Relaxed structures from a DFT study of these cases:
- solid Co(C14H20Si2) (C14H20Si2 has SMILES C[Si](C)(c1ccc[cH-]1)[Si](C)(C)[c-]1cccc1); molecular crystal, 2 formula units per primitive cell
- gaseous Co(C14H20Si2) (C14H20Si2 has SMILES C[Si](C)(c1ccc[cH-]1)[Si](C)(C)[c-]1cccc1); 2 formula units per primitive cell

They can include metastable forms, forms that only their symmetry keeps from distorting, and reference structures, such as a clean host or a free molecule. Many lattices were held, and may come from another functional.

The crystal (Co(C14H20Si2), net moment 2 μB), relaxed in rev-vdW-DF2 with the lattice free:
{"group": "P2_1", "cell": {"a": 8.207, "b": 10.221, "c": 8.528, "beta": 90.16}, "sites": [["C", "2a", 0.0114, 0.1662, 0.0179], ["C", "2a", 0.0273, 0.2034, 0.8553], ["C", "2a", 0.038, 0.6489, 0.5698], ["C", "2a", 0.084, 0.8071, 0.1726], ["C", "2a", 0.1015, 0.7516, 0.904], ["C", "2a", 0.1681, 0.8326, 0.0268], ["C", "2a", 0.2688, 0.8821, 0.6247], ["C", "2a", 0.2779, 0.4523, 0.0503], ["C", "2a", 0.2801, 0.4765, 0.2172], ["C", "2a", 0.3617, 0.4051, 0.6531], ["C", "2a", 0.385, 0.1257, 0.2962], ["C", "2a", 0.3922, 0.5793, 0.2454], ["C", "2a", 0.3963, 0.5341, 0.9736], ["C", "2a", 0.4581, 0.6185, 0.0954], ["Co", "2a", 0.2094, 0.6425, 0.0925], ["H", "2a", 0.0109, 0.0563, 0.3836], ["H", "2a", 0.0656, 0.216, 0.4488], ["H", "2a", 0.078, 0.0862, 0.0731], ["H", "2a", 0.0933, 0.6278, 0.4548], ["H", "2a", 0.1066, 0.8553, 0.2845], ["H", "2a", 0.1073, 0.1572, 0.7699], ["H", "2a", 0.1654, 0.9502, 0.6098], ["H", "2a", 0.1988, 0.3814, 0.9925], ["H", "2a", 0.205, 0.4262, 0.3034], ["H", "2a", 0.2393, 0.3682, 0.6821], ["H", "2a", 0.266, 0.904, 0.012], ["H", "2a", 0.2929, 0.0493, 0.2738], ["H", "2a", 0.3269, 0.8688, 0.5093], ["H", "2a", 0.3518, 0.2128, 0.2268], ["H", "2a", 0.359, 0.9288, 0.7025], ["H", "2a", 0.3693, 0.416, 0.5249], ["H", "2a", 0.377, 0.1527, 0.4212], ["H", "2a", 0.4216, 0.6232, 0.3584], ["H", "2a", 0.4514, 0.3305, 0.6891], ["H", "2a", 0.4556, 0.1984, 0.922], ["Si", "2a", 0.1951, 0.7215, 0.7067], ["Si", "2a", 0.4053, 0.565, 0.7567]]}

A free molecule (14 C, 1 Co, 20 H and 2 Si atoms, net moment 1 μB), relaxed in rev-vdW-DF2:
37
pbc="F F F"
H 1.731 2.174 -1.83
H 1.446 1.337 -3.37
H 2.937 1.017 -2.446
H 2.35 -2.043 -2.439
H 0.845 -1.791 -3.364
H 0.8 -2.668 -1.82
H -2.287 -1.188 -2.931
H -2.164 -2.097 -1.411
H -3.482 -0.921 -1.634
H -2.894 2.139 -1.64
H -1.686 1.94 -2.938
H -1.233 2.744 -1.421
H 2.497 0.908 3.368
H 1.986 -1.755 3.373
H -1.021 1.584 3.853
H -1.532 -1.078 3.859
H 2.104 1.817 0.855
H 1.282 -2.465 0.864
H -0.995 2.414 1.283
H -1.818 -1.868 1.292
C 1.857 1.214 -2.355
C 1.273 -1.825 -2.349
C -2.417 -1.115 -1.84
C -1.833 1.924 -1.846
C 2.212 0.3 2.512
C 1.945 -1.089 2.515
C -1.211 0.959 2.985
C -1.477 -0.43 2.987
C 2 0.778 1.166
C 1.57 -1.459 1.171
C -1.199 1.393 1.608
C -1.629 -0.844 1.612
C 1.688 -0.324 0.294
C -1.55 0.299 0.741
Si 0.989 -0.193 -1.44
Si -1.331 0.254 -1.12
Co 0.248 -0.044 1.857

A free molecule (14 C, 1 Co, 20 H and 2 Si atoms, net moment 1 μB), relaxed in rev-vdW-DF2:
37
pbc="F F F"
H 2.537 -1.414 1.905
H 3.457 -1.901 0.465
H 2.334 -3.052 1.236
H 0.76 -3.508 -1.414
H 1.899 -2.426 -2.257
H 0.153 -2.119 -2.351
H 2.829 0.715 -2.696
H 1.127 0.723 -3.205
H 1.921 2.249 -2.746
H 3.538 1.4 0.327
H 2.236 1.668 1.504
H 2.552 2.883 0.239
H -2.771 -0.465 3.165
H -3.958 -1.463 0.941
H -2.957 2.768 1.513
H -3.783 1.702 -0.838
H -0.101 -0.485 2.759
H -2.01 -2.07 -0.827
H -0.272 2.501 1.637
H -1.601 0.807 -2.154
C 2.482 -1.993 0.969
C 0.96 -2.457 -1.682
C 1.847 1.177 -2.506
C 2.519 1.801 0.447
C -2.271 -0.833 2.272
C -2.89 -1.356 1.114
C -2.326 2.34 0.738
C -2.757 1.782 -0.488
C -0.843 -0.851 2.048
C -1.843 -1.676 0.175
C -0.893 2.193 0.796
C -1.583 1.309 -1.187
C -0.552 -1.456 0.778
C -0.401 1.636 -0.44
Si 1.082 -1.376 -0.138
Si 1.312 0.924 -0.712
Co -1.728 0.326 0.613
